Relaxed surfaces of NiZn (P4/mmm)

Miller indices refer to the conventional cell with roughly a = 2.7 Å, c = 3.2 Å. A slab's termination, or an adsorbate's site, needn't be the most stable one. Unless it was free, the lattice is the bulk crystal's, which may come from another functional.

A (101) slab with H added as an adsorbate (HNi8Zn8), relaxed in RPBE with the first 8 atoms held:
17
Lattice="2.7425 4.3036 0 -2.7425 4.3036 0 0 0 20.3205" pbc="T T F"
Zn -1.371 4.986 5.531
Zn 1.371 4.986 5.531
Ni 0 2.846 5.925
Ni 0 7.15 5.925
Ni 0 0.933 7.689
Ni 0 5.237 7.689
Zn -1.371 3.108 7.993
Zn 1.371 3.108 7.993
Zn 1.371 5.382 9.814
Zn -1.371 5.376 9.856
Ni 0.004 3.253 10.112
Ni -0.004 7.556 10.112
Ni -0.04 1.388 11.938
Ni 0.04 5.692 11.938
Zn 1.371 3.486 12.273
Zn -1.371 3.585 12.254
H 1.371 5.372 12.909

A (101) slab with H added as an adsorbate (HNi8Zn8), relaxed in RPBE with the first 8 atoms held:
17
Lattice="2.7425 4.3036 0 -2.7425 4.3036 0 0 0 20.3205" pbc="T T F"
Zn -1.371 4.986 5.531
Zn 1.371 4.986 5.531
Ni 0 2.846 5.925
Ni 0 7.15 5.925
Ni 0 0.933 7.689
Ni 0 5.237 7.689
Zn -1.371 3.108 7.993
Zn 1.371 3.108 7.993
Zn -1.382 5.295 9.823
Zn 1.382 5.295 9.823
Ni 0 3.153 10.11
Ni 0 7.446 10.157
Ni 0 5.025 11.857
Ni 0 0.72 11.956
Zn -1.371 2.862 12.279
Zn 1.371 2.862 12.279
H 0 1.652 13.216

A (101) slab with CO added as an adsorbate (CNi8OZn8), relaxed in RPBE with the first 8 atoms held:
18
Lattice="2.7425 4.3036 0 -2.7425 4.3036 0 0 0 20.3205" pbc="T T F"
Zn -1.371 4.986 5.531
Zn 1.371 4.986 5.531
Ni 0 2.846 5.925
Ni 0 7.15 5.925
Ni 0 0.933 7.689
Ni 0 5.237 7.689
Zn -1.371 3.108 7.993
Zn 1.371 3.108 7.993
Zn 1.371 5.414 9.807
Zn -1.371 5.427 9.893
Ni -0.005 3.291 10.098
Ni 0.005 7.595 10.098
Ni -0.137 1.26 12.013
Ni 0.137 5.564 12.013
Zn 1.371 3.253 12.206
Zn -1.371 3.568 12.206
C 1.371 5.54 13.479
O 1.371 5.543 14.662

A (101) slab with CO added as an adsorbate (CNi8OZn8), relaxed in RPBE with the first 8 atoms held:
18
Lattice="2.7425 4.3036 0 -2.7425 4.3036 0 0 0 20.3205" pbc="T T F"
Zn -1.371 4.986 5.531
Zn 1.371 4.986 5.531
Ni 0 2.846 5.925
Ni 0 7.15 5.925
Ni 0 0.933 7.689
Ni 0 5.237 7.689
Zn -1.371 3.108 7.993
Zn 1.371 3.108 7.993
Zn -1.397 5.487 9.862
Zn 1.399 5.485 9.861
Ni 0 3.365 10.096
Ni 0.002 7.661 10.076
Ni 0.002 5.88 11.875
Ni 0.002 1.6 12.147
Zn -1.368 3.739 12.172
Zn 1.372 3.738 12.168
C 0.005 1.486 13.907
O 0.006 1.439 15.068
